Relaxed structures from a DFT study of InMe3 adsorbed on bare β-Mo2N(001)

They can include metastable forms and reference structures, such as a clean host or a free molecule. Learned potentials proposed many of the starting structures, and made any amorphous part.

A slab (C3H9InMo64N32), relaxed in r2SCAN+rVV10 with the first 48 atoms held:
109
Lattice="12.0144 0 0 0 12.0144 0 0 0 27" pbc="T T F"
Mo 3.004 0 5
Mo 9.011 0 5
Mo 0 3.004 5
Mo 6.007 3.004 5
Mo 3.004 6.007 5
Mo 9.011 6.007 5
Mo 0 9.011 5
Mo 6.007 9.011 5
N 4.505 1.502 5.111
N 10.513 1.502 5.111
N 1.502 4.505 5.111
N 7.509 4.505 5.111
N 4.505 7.509 5.111
N 10.513 7.509 5.111
N 1.502 10.513 5.111
N 7.509 10.513 5.111
Mo 0 0 5.221
Mo 6.007 0 5.221
Mo 3.004 3.004 5.221
Mo 9.011 3.004 5.221
Mo 0 6.007 5.221
Mo 6.007 6.007 5.221
Mo 3.004 9.011 5.221
Mo 9.011 9.011 5.221
Mo 1.502 1.502 6.975
Mo 7.509 1.502 6.975
Mo 4.505 4.505 6.975
Mo 10.513 4.505 6.975
Mo 1.502 7.509 6.975
Mo 7.509 7.509 6.975
Mo 4.505 10.513 6.975
Mo 10.513 10.513 6.975
N 3.004 0 7.085
N 9.011 0 7.085
N 0 3.004 7.085
N 6.007 3.004 7.085
N 3.004 6.007 7.085
N 9.011 6.007 7.085
N 0 9.011 7.085
N 6.007 9.011 7.085
Mo 4.505 1.502 7.196
Mo 10.513 1.502 7.196
Mo 1.502 4.505 7.196
Mo 7.509 4.505 7.196
Mo 4.505 7.509 7.196
Mo 10.513 7.509 7.196
Mo 1.502 10.513 7.196
Mo 7.509 10.513 7.196
N 4.505 10.51 9.031
N 1.5 1.503 9.075
N 7.504 1.486 9.075
N 4.508 4.505 9.073
N 10.517 4.5 9.083
N 1.505 7.516 9.076
N 7.507 7.513 9.075
N 10.504 10.515 9.072
Mo 12.012 -0.001 9.187
Mo 3.004 3.013 9.184
Mo 9.01 2.991 9.187
Mo 0.019 6.008 9.186
Mo 6.021 6.005 9.16
Mo 3.03 9.03 9.155
Mo 9.001 8.996 9.177
Mo 5.984 11.973 9.179
Mo 3.002 0.008 9.318
Mo 6 2.991 9.303
Mo 12.01 2.999 9.305
Mo 2.995 6.001 9.3
Mo 9.022 6.001 9.294
Mo 5.975 8.994 9.299
Mo 12.012 9.016 9.303
Mo 8.999 12.004 9.317
Mo 4.508 1.526 10.965
Mo 10.52 1.509 10.955
Mo 1.508 4.508 10.971
Mo 7.521 4.506 10.963
Mo 4.525 7.531 11.007
Mo 10.522 7.499 10.972
Mo 1.49 10.509 10.956
Mo 1.493 1.504 11.059
Mo 7.52 1.569 11.06
Mo 4.483 4.498 11.06
Mo 10.497 4.517 11.069
Mo 1.47 7.471 11.064
Mo 7.483 7.516 11.077
Mo 7.532 10.534 11.102
Mo 10.559 10.508 11.057
Mo 4.512 10.506 11.174
N 6.005 0.071 11.287
N 6.012 5.955 11.296
N 2.956 8.998 11.269
N 9.075 8.98 11.306
N 0 0.011 11.385
N 2.987 3.005 11.376
N 9.033 3.008 11.389
N 12.013 5.981 11.384
In 6.015 9.031 13.102
H 3.276 11.742 13.237
H 8.71 11.706 13.208
C 7.933 10.933 13.303
C 4.036 10.954 13.342
H 8.387 10.132 13.897
H 3.559 10.156 13.922
H 7.136 11.394 13.896
H 4.825 11.396 13.96
C 6.004 8.826 15.257
H 6.85 8.216 15.575
H 5.079 8.342 15.569
H 6.072 9.81 15.72

A slab (C3H9InMo64N32), relaxed in r2SCAN+rVV10 with the first 48 atoms held:
109
Lattice="12.0144 0 0 0 12.0144 0 0 0 27" pbc="T T F"
Mo 3.004 0 5
Mo 9.011 0 5
Mo 0 3.004 5
Mo 6.007 3.004 5
Mo 3.004 6.007 5
Mo 9.011 6.007 5
Mo 0 9.011 5
Mo 6.007 9.011 5
N 4.505 1.502 5.111
N 10.513 1.502 5.111
N 1.502 4.505 5.111
N 7.509 4.505 5.111
N 4.505 7.509 5.111
N 10.513 7.509 5.111
N 1.502 10.513 5.111
N 7.509 10.513 5.111
Mo 0 0 5.221
Mo 6.007 0 5.221
Mo 3.004 3.004 5.221
Mo 9.011 3.004 5.221
Mo 0 6.007 5.221
Mo 6.007 6.007 5.221
Mo 3.004 9.011 5.221
Mo 9.011 9.011 5.221
Mo 1.502 1.502 6.975
Mo 7.509 1.502 6.975
Mo 4.505 4.505 6.975
Mo 10.513 4.505 6.975
Mo 1.502 7.509 6.975
Mo 7.509 7.509 6.975
Mo 4.505 10.513 6.975
Mo 10.513 10.513 6.975
N 3.004 0 7.085
N 9.011 0 7.085
N 0 3.004 7.085
N 6.007 3.004 7.085
N 3.004 6.007 7.085
N 9.011 6.007 7.085
N 0 9.011 7.085
N 6.007 9.011 7.085
Mo 4.505 1.502 7.196
Mo 10.513 1.502 7.196
Mo 1.502 4.505 7.196
Mo 7.509 4.505 7.196
Mo 4.505 7.509 7.196
Mo 10.513 7.509 7.196
Mo 1.502 10.513 7.196
Mo 7.509 10.513 7.196
N 4.505 10.51 9.031
N 1.5 1.503 9.075
N 7.504 1.486 9.075
N 4.508 4.505 9.073
N 10.517 4.5 9.083
N 1.505 7.516 9.076
N 7.507 7.513 9.075
N 10.504 10.515 9.072
Mo 12.012 -0.001 9.187
Mo 3.004 3.013 9.184
Mo 9.01 2.991 9.187
Mo 0.02 6.008 9.186
Mo 6.021 6.005 9.159
Mo 3.03 9.03 9.156
Mo 9.001 8.995 9.177
Mo 5.984 11.973 9.179
Mo 3.002 0.008 9.318
Mo 6 2.991 9.303
Mo 12.01 2.999 9.305
Mo 2.995 6.001 9.3
Mo 9.022 6.001 9.294
Mo 5.975 8.994 9.299
Mo 12.013 9.016 9.303
Mo 8.999 12.004 9.317
Mo 4.508 1.526 10.965
Mo 10.52 1.509 10.955
Mo 1.508 4.508 10.971
Mo 7.521 4.506 10.963
Mo 4.526 7.531 11.007
Mo 10.523 7.499 10.972
Mo 1.49 10.509 10.956
Mo 1.493 1.504 11.059
Mo 7.52 1.57 11.06
Mo 4.483 4.498 11.06
Mo 10.497 4.517 11.069
Mo 1.47 7.471 11.065
Mo 7.484 7.516 11.077
Mo 7.532 10.536 11.102
Mo 10.559 10.508 11.057
Mo 4.513 10.506 11.174
N 6.005 0.072 11.287
N 6.012 5.955 11.295
N 2.956 8.998 11.269
N 9.075 8.98 11.307
N 0 0.011 11.385
N 2.987 3.005 11.376
N 9.033 3.008 11.389
N -0.001 5.981 11.384
In 6.016 9.031 13.103
H 3.261 11.727 13.236
H 8.705 11.716 13.209
C 7.934 10.937 13.302
C 4.036 10.954 13.342
H 8.395 10.137 13.892
H 3.576 10.153 13.932
H 7.135 11.391 13.897
H 4.822 11.414 13.95
C 6.028 8.835 15.259
H 5.165 8.249 15.576
H 6.939 8.329 15.577
H 5.983 9.823 15.717

A slab (C3H9InMo64N32), relaxed in r2SCAN+rVV10 with the first 48 atoms held:
109
Lattice="12.0144 0 0 0 12.0144 0 0 0 27" pbc="T T F"
Mo 3.004 0 5
Mo 9.011 0 5
Mo 0 3.004 5
Mo 6.007 3.004 5
Mo 3.004 6.007 5
Mo 9.011 6.007 5
Mo 0 9.011 5
Mo 6.007 9.011 5
N 4.505 1.502 5.111
N 10.513 1.502 5.111
N 1.502 4.505 5.111
N 7.509 4.505 5.111
N 4.505 7.509 5.111
N 10.513 7.509 5.111
N 1.502 10.513 5.111
N 7.509 10.513 5.111
Mo 0 0 5.221
Mo 6.007 0 5.221
Mo 3.004 3.004 5.221
Mo 9.011 3.004 5.221
Mo 0 6.007 5.221
Mo 6.007 6.007 5.221
Mo 3.004 9.011 5.221
Mo 9.011 9.011 5.221
Mo 1.502 1.502 6.975
Mo 7.509 1.502 6.975
Mo 4.505 4.505 6.975
Mo 10.513 4.505 6.975
Mo 1.502 7.509 6.975
Mo 7.509 7.509 6.975
Mo 4.505 10.513 6.975
Mo 10.513 10.513 6.975
N 3.004 0 7.085
N 9.011 0 7.085
N 0 3.004 7.085
N 6.007 3.004 7.085
N 3.004 6.007 7.085
N 9.011 6.007 7.085
N 0 9.011 7.085
N 6.007 9.011 7.085
Mo 4.505 1.502 7.196
Mo 10.513 1.502 7.196
Mo 1.502 4.505 7.196
Mo 7.509 4.505 7.196
Mo 4.505 7.509 7.196
Mo 10.513 7.509 7.196
Mo 1.502 10.513 7.196
Mo 7.509 10.513 7.196
N 1.501 1.503 9.049
N 4.505 10.514 9.038
N 7.498 1.497 9.071
N 4.507 4.496 9.069
N 10.51 4.508 9.085
N 1.506 7.52 9.071
N 7.509 7.509 9.086
N 10.522 10.511 9.07
Mo 0.02 0.023 9.155
Mo 2.981 2.985 9.153
Mo 8.999 3.003 9.187
Mo 0 6.019 9.186
Mo 6.005 6 9.187
Mo 3.019 9.038 9.161
Mo 9.018 9.012 9.187
Mo 5.981 11.999 9.16
Mo 9.02 0.009 9.3
Mo 0 3.003 9.31
Mo 6.002 2.997 9.309
Mo 2.994 5.998 9.3
Mo 9.01 6.009 9.307
Mo 0.007 9.017 9.309
Mo 6.007 9.011 9.309
Mo 3.013 12.005 9.297
Mo 7.522 4.526 10.95
Mo 10.492 7.497 10.95
Mo 10.513 1.507 10.975
Mo 4.58 1.57 11.047
Mo 1.497 4.505 10.974
Mo 4.503 7.498 10.96
Mo 1.433 10.438 11.048
Mo 7.52 10.515 10.96
Mo 1.559 1.443 11.105
Mo 7.583 1.517 11.057
Mo 10.527 4.492 11.069
Mo 4.508 4.568 11.055
Mo 1.487 7.434 11.057
Mo 7.492 7.527 11.069
Mo 4.511 10.506 11.114
Mo 10.45 10.511 11.055
N 11.951 0.022 11.266
N 2.982 3.066 11.264
N 3.005 8.951 11.271
N 6.066 12.012 11.27
N 9.016 3.033 11.385
N 6.024 6.009 11.386
N 11.985 6.002 11.385
N 9.009 8.995 11.386
H 5.136 9.877 13.022
In 2.948 0.058 13.062
C 5.092 2.024 13.194
H 6.08 2.518 13.185
H 0.473 8.95 13.187
C 0.98 9.93 13.196
H 4.399 2.734 13.66
C 4.488 10.532 13.669
H 0.282 10.632 13.666
H 5.216 1.179 13.879
H 1.828 9.794 13.876
H 3.945 9.812 14.282
H 5.213 11.074 14.276

The free adsorbate (C3H9In), relaxed in r2SCAN+rVV10:
13
C3H9In
In -0.001 -0.014 0.028
C -2.088 0.578 0.054
H -2.392 0.884 -0.949
H -2.236 1.432 0.715
H -2.736 -0.237 0.374
C 0.56 -2.106 0.142
H -0.234 -2.712 0.576
H 1.47 -2.233 0.728
H 0.76 -2.48 -0.865
C 1.527 1.514 -0.165
H 1.558 1.868 -1.198
H 1.296 2.372 0.467
H 2.514 1.134 0.095

A slab (C3H9InMo64N32), relaxed in rev-vdW-DF2 with the first 48 atoms held:
109
Lattice="12.0456 0 0 0 12.0456 0 0 0 27.0702" pbc="T T F"
Mo 3.012 0 5.013
Mo 9.034 0 5.013
Mo 0 3.012 5.013
Mo 6.023 3.012 5.013
Mo 3.012 6.023 5.013
Mo 9.034 6.023 5.013
Mo 0 9.034 5.013
Mo 6.023 9.034 5.013
N 4.517 1.506 5.124
N 10.54 1.506 5.124
N 1.506 4.517 5.124
N 7.529 4.517 5.124
N 4.517 7.529 5.124
N 10.54 7.529 5.124
N 1.506 10.54 5.124
N 7.529 10.54 5.124
Mo 0 0 5.235
Mo 6.023 0 5.235
Mo 3.012 3.012 5.235
Mo 9.034 3.012 5.235
Mo 0 6.023 5.235
Mo 6.023 6.023 5.235
Mo 3.012 9.034 5.235
Mo 9.034 9.034 5.235
Mo 1.506 1.506 6.993
Mo 7.529 1.506 6.993
Mo 4.517 4.517 6.993
Mo 10.54 4.517 6.993
Mo 1.506 7.529 6.993
Mo 7.529 7.529 6.993
Mo 4.517 10.54 6.993
Mo 10.54 10.54 6.993
N 3.012 0 7.103
N 9.034 0 7.103
N 0 3.012 7.103
N 6.023 3.012 7.103
N 3.012 6.023 7.103
N 9.034 6.023 7.103
N 0 9.034 7.103
N 6.023 9.034 7.103
Mo 4.517 1.506 7.215
Mo 10.54 1.506 7.215
Mo 1.506 4.517 7.215
Mo 7.529 4.517 7.215
Mo 4.517 7.529 7.215
Mo 10.54 7.529 7.215
Mo 1.506 10.54 7.215
Mo 7.529 10.54 7.215
N 1.504 1.508 9.098
N 7.53 1.511 9.103
N 4.509 4.519 9.1
N 10.54 4.513 9.059
N 1.502 7.515 9.102
N 7.528 7.529 9.102
N 4.521 10.535 9.107
N 10.541 10.538 9.099
Mo 6.038 0 9.207
Mo 3.001 2.999 9.202
Mo 9.057 3.029 9.184
Mo 6.023 6.021 9.209
Mo 12.025 5.984 9.204
Mo 3.011 9.025 9.208
Mo 9.035 9.041 9.206
Mo 0.013 12.043 9.184
Mo 6.023 3.018 9.325
Mo 12.013 2.992 9.311
Mo 2.997 6.01 9.333
Mo 9.033 6.029 9.335
Mo 6.018 9.03 9.323
Mo 12.039 9.022 9.325
Mo 3.021 12.041 9.315
Mo 9.027 12.041 9.319
Mo 4.528 1.495 11.013
Mo 10.559 1.524 11.041
Mo 7.517 4.517 10.997
Mo 4.524 7.537 10.994
Mo 10.54 7.552 11.005
Mo 1.519 10.54 11.004
Mo 7.535 10.544 11.01
Mo 1.485 1.515 11.108
Mo 7.502 1.475 11.097
Mo 1.533 4.544 11.14
Mo 4.555 4.515 11.09
Mo 7.517 7.536 11.093
Mo 1.516 7.585 11.092
Mo 4.506 10.549 11.101
Mo 10.522 10.536 11.093
Mo 10.537 4.52 11.206
N 3.072 2.981 11.335
N 8.992 2.998 11.3
N 12.042 6.088 11.315
N 0.008 11.999 11.321
N 6.022 6.033 11.402
N 3.031 9.036 11.404
N 9.02 9.039 11.393
N 6.024 12.023 11.4
In 0.001 2.99 13.152
C 1.974 4.998 13.317
H 2.747 5.788 13.253
H 9.257 5.793 13.265
C 10.03 5.005 13.358
H 2.426 4.183 13.907
H 9.565 4.195 13.945
H 1.147 5.438 13.899
H 10.837 5.452 13.963
C 0.009 2.888 15.329
H 0.896 2.333 15.662
H 11.15 2.365 15.664
H 0.027 3.902 15.747

A slab (C3H9InMo64N32), relaxed in vdW-DF2 with the first 48 atoms held:
109
Lattice="12.3616 0 0 0 12.3616 0 0 0 27.7803" pbc="T T F"
Mo 3.091 0 5.144
Mo 9.271 0 5.144
Mo 0 3.091 5.144
Mo 6.181 3.091 5.144
Mo 3.091 6.181 5.144
Mo 9.271 6.181 5.144
Mo 0 9.271 5.144
Mo 6.181 9.271 5.144
N 4.635 1.545 5.259
N 10.817 1.545 5.259
N 1.545 4.635 5.259
N 7.726 4.635 5.259
N 4.635 7.726 5.259
N 10.817 7.726 5.259
N 1.545 10.817 5.259
N 7.726 10.817 5.259
Mo 0 0 5.372
Mo 6.181 0 5.372
Mo 3.091 3.091 5.372
Mo 9.271 3.091 5.372
Mo 0 6.181 5.372
Mo 6.181 6.181 5.372
Mo 3.091 9.271 5.372
Mo 9.271 9.271 5.372
Mo 1.545 1.545 7.177
Mo 7.726 1.545 7.177
Mo 4.635 4.635 7.177
Mo 10.817 4.635 7.177
Mo 1.545 7.726 7.177
Mo 7.726 7.726 7.177
Mo 4.635 10.817 7.177
Mo 10.817 10.817 7.177
N 3.091 0 7.29
N 9.271 0 7.29
N 0 3.091 7.29
N 6.181 3.091 7.29
N 3.091 6.181 7.29
N 9.271 6.181 7.29
N 0 9.271 7.29
N 6.181 9.271 7.29
Mo 4.635 1.545 7.404
Mo 10.817 1.545 7.404
Mo 1.545 4.635 7.404
Mo 7.726 4.635 7.404
Mo 4.635 7.726 7.404
Mo 10.817 7.726 7.404
Mo 1.545 10.817 7.404
Mo 7.726 10.817 7.404
N 1.544 1.548 9.338
N 10.819 4.627 9.304
N 10.819 10.818 9.347
N 7.731 1.554 9.355
Mo 9.303 3.11 9.43
N 4.622 4.637 9.354
N 1.538 7.706 9.358
N 7.73 7.725 9.359
N 4.642 10.812 9.363
Mo 0.018 12.356 9.406
Mo 6.201 0 9.46
Mo 3.072 3.07 9.454
Mo 12.333 6.124 9.467
Mo 6.183 6.177 9.461
Mo 3.093 9.26 9.46
Mo 9.277 9.28 9.46
Mo 6.176 3.095 9.611
Mo 12.314 3.059 9.597
Mo 3.062 6.157 9.629
Mo 9.271 6.184 9.636
Mo 6.172 9.261 9.613
Mo 12.356 9.259 9.609
Mo 9.253 12.349 9.602
Mo 3.096 12.355 9.604
Mo 4.646 1.538 11.321
Mo 7.712 4.622 11.301
Mo 4.648 7.736 11.298
Mo 10.827 7.755 11.311
Mo 1.553 10.822 11.309
Mo 7.731 10.819 11.316
Mo 7.681 1.498 11.404
Mo 1.517 1.582 11.417
Mo 10.845 1.573 11.352
Mo 4.687 4.641 11.397
Mo 7.709 7.728 11.404
Mo 1.557 7.805 11.399
Mo 4.612 10.829 11.41
Mo 10.768 10.794 11.397
Mo 1.594 4.69 11.475
Mo 10.81 4.656 11.539
N 3.166 3.059 11.634
N 9.217 3.072 11.588
N 0.001 6.257 11.625
N 0.007 12.297 11.567
N 6.181 6.192 11.716
N 3.116 9.272 11.717
N 9.245 9.265 11.711
N 6.175 12.327 11.713
In 12.347 2.863 13.608
C 2.063 5.177 13.676
C 10.288 5.156 13.718
H 2.829 5.961 13.692
H 9.555 5.97 13.673
H 2.472 4.33 14.236
H 1.197 5.572 14.214
H 9.81 4.34 14.271
H 11.129 5.531 14.309
C 12.339 3.114 15.835
H 0.093 4.169 16.079
H 11.391 2.741 16.22
H 0.802 2.538 16.252

A slab (C3H9InMo64N32), relaxed in rev-vdW-DF2 with the first 48 atoms held:
109
Lattice="12.0456 0 0 0 12.0456 0 0 0 27.0702" pbc="T T F"
Mo 3.012 0 5.013
Mo 9.034 0 5.013
Mo 0 3.012 5.013
Mo 6.023 3.012 5.013
Mo 3.012 6.023 5.013
Mo 9.034 6.023 5.013
Mo 0 9.034 5.013
Mo 6.023 9.034 5.013
N 4.517 1.506 5.124
N 10.54 1.506 5.124
N 1.506 4.517 5.124
N 7.529 4.517 5.124
N 4.517 7.529 5.124
N 10.54 7.529 5.124
N 1.506 10.54 5.124
N 7.529 10.54 5.124
Mo 0 0 5.235
Mo 6.023 0 5.235
Mo 3.012 3.012 5.235
Mo 9.034 3.012 5.235
Mo 0 6.023 5.235
Mo 6.023 6.023 5.235
Mo 3.012 9.034 5.235
Mo 9.034 9.034 5.235
Mo 1.506 1.506 6.993
Mo 7.529 1.506 6.993
Mo 4.517 4.517 6.993
Mo 10.54 4.517 6.993
Mo 1.506 7.529 6.993
Mo 7.529 7.529 6.993
Mo 4.517 10.54 6.993
Mo 10.54 10.54 6.993
N 3.012 0 7.103
N 9.034 0 7.103
N 0 3.012 7.103
N 6.023 3.012 7.103
N 3.012 6.023 7.103
N 9.034 6.023 7.103
N 0 9.034 7.103
N 6.023 9.034 7.103
Mo 4.517 1.506 7.215
Mo 10.54 1.506 7.215
Mo 1.506 4.517 7.215
Mo 7.529 4.517 7.215
Mo 4.517 7.529 7.215
Mo 10.54 7.529 7.215
Mo 1.506 10.54 7.215
Mo 7.529 10.54 7.215
N 1.506 1.506 9.076
N 7.52 1.503 9.097
N 4.519 4.51 9.096
N 10.538 4.519 9.109
N 1.508 7.537 9.097
N 7.527 7.53 9.111
N 4.516 10.541 9.068
N 10.547 10.539 9.096
Mo 0.016 0.02 9.184
Mo 2.991 2.995 9.183
Mo 9.027 3.012 9.207
Mo -0.001 6.03 9.206
Mo 6.022 6.02 9.207
Mo 9.037 9.035 9.207
Mo 3.026 9.057 9.189
Mo 6 12.032 9.188
Mo 9.041 0.008 9.32
Mo 0.001 3.01 9.33
Mo 6.016 3.005 9.326
Mo 3.004 6.016 9.32
Mo 9.033 6.025 9.325
Mo 0.007 9.041 9.326
Mo 6.021 9.037 9.329
Mo 3.021 12.035 9.311
Mo 10.538 1.513 11.014
Mo 1.499 4.519 11.014
Mo 7.541 4.537 10.99
Mo 4.516 7.514 10.999
Mo 10.52 7.516 10.99
Mo 7.543 10.541 10.999
Mo 1.557 1.455 11.133
Mo 7.589 1.519 11.089
Mo 4.59 1.574 11.081
Mo 10.548 4.51 11.1
Mo 4.518 4.572 11.087
Mo 1.494 7.467 11.089
Mo 7.518 7.54 11.102
Mo 1.437 10.467 11.082
Mo 10.485 10.54 11.087
Mo 4.521 10.535 11.151
N 11.987 0.023 11.3
N 2.989 3.071 11.299
N 3.016 8.98 11.303
N 6.076 12.041 11.301
N 9.036 3.037 11.4
N 6.037 6.023 11.402
N 12.021 6.021 11.4
N 9.035 9.02 11.402
In 2.95 0.064 13.109
H 5.184 9.858 13.05
C 5.12 2.041 13.229
H 6.076 2.607 13.208
H 0.374 9.012 13.219
C 0.97 9.95 13.232
H 4.386 2.697 13.729
C 4.523 10.535 13.676
H 0.343 10.704 13.741
H 5.317 1.178 13.885
H 1.835 9.726 13.877
H 3.955 9.832 14.299
H 5.239 11.101 14.286

A slab (C3H9InMo64N32), relaxed in vdW-DF2 with the first 48 atoms held:
109
Lattice="12.3616 0 0 0 12.3616 0 0 0 27.7803" pbc="T T F"
Mo 3.091 0 5.144
Mo 9.271 0 5.144
Mo 0 3.091 5.144
Mo 6.181 3.091 5.144
Mo 3.091 6.181 5.144
Mo 9.271 6.181 5.144
Mo 0 9.271 5.144
Mo 6.181 9.271 5.144
N 4.635 1.545 5.259
N 10.817 1.545 5.259
N 1.545 4.635 5.259
N 7.726 4.635 5.259
N 4.635 7.726 5.259
N 10.817 7.726 5.259
N 1.545 10.817 5.259
N 7.726 10.817 5.259
Mo 0 0 5.372
Mo 6.181 0 5.372
Mo 3.091 3.091 5.372
Mo 9.271 3.091 5.372
Mo 0 6.181 5.372
Mo 6.181 6.181 5.372
Mo 3.091 9.271 5.372
Mo 9.271 9.271 5.372
Mo 1.545 1.545 7.177
Mo 7.726 1.545 7.177
Mo 4.635 4.635 7.177
Mo 10.817 4.635 7.177
Mo 1.545 7.726 7.177
Mo 7.726 7.726 7.177
Mo 4.635 10.817 7.177
Mo 10.817 10.817 7.177
N 3.091 0 7.29
N 9.271 0 7.29
N 0 3.091 7.29
N 6.181 3.091 7.29
N 3.091 6.181 7.29
N 9.271 6.181 7.29
N 0 9.271 7.29
N 6.181 9.271 7.29
Mo 4.635 1.545 7.404
Mo 10.817 1.545 7.404
Mo 1.545 4.635 7.404
Mo 7.726 4.635 7.404
Mo 4.635 7.726 7.404
Mo 10.817 7.726 7.404
Mo 1.545 10.817 7.404
Mo 7.726 10.817 7.404
N 1.559 1.532 9.332
N 7.724 1.549 9.345
N 4.637 4.629 9.341
N 10.817 4.635 9.347
N 1.541 7.728 9.345
N 4.625 10.827 9.274
N 10.824 10.815 9.341
Mo 0.017 0.011 9.41
Mo 3.08 3.073 9.41
Mo 9.276 3.109 9.441
Mo 12.343 6.176 9.441
N 7.718 7.734 9.364
Mo 3.122 9.294 9.427
Mo 6.158 12.33 9.427
Mo 6.178 6.186 9.456
Mo 9.266 9.274 9.456
Mo 6.168 3.075 9.612
Mo 12.36 3.092 9.607
Mo 3.105 6.194 9.594
Mo 9.261 6.191 9.612
Mo 0.016 9.284 9.612
Mo 6.162 9.29 9.637
Mo 9.258 12.347 9.594
Mo 3.116 12.337 9.67
Mo 7.72 4.649 11.309
Mo 4.611 7.69 11.311
Mo 10.804 7.732 11.309
Mo 7.762 10.841 11.311
Mo 7.764 1.526 11.384
Mo 1.5 1.591 11.406
Mo 4.666 1.573 11.406
Mo 10.835 1.561 11.356
Mo 1.53 4.617 11.356
Mo 10.813 4.639 11.43
Mo 4.642 4.681 11.386
Mo 1.565 7.688 11.384
Mo 7.746 7.706 11.411
Mo 1.517 10.785 11.406
Mo 10.772 10.81 11.386
Mo 4.715 10.737 11.532
N 3.112 3.117 11.579
N 9.214 3.108 11.649
N 12.344 6.238 11.649
N 3.11 9.229 11.604
N 6.224 12.342 11.604
N 12.335 12.34 11.579
N 6.184 6.19 11.712
N 9.262 9.269 11.712
In 12.343 3.11 13.531
C 4.686 1.68 13.648
C 1.409 10.764 13.647
C 4.944 10.506 13.73
H 3.798 1.166 14.031
H 4.653 2.716 13.998
H 0.372 10.792 13.997
H 1.919 11.653 14.032
H 5.571 1.193 14.062
H 4.701 9.494 14.067
H 1.899 9.88 14.061
H 5.957 10.747 14.068
H 4.253 11.199 14.22
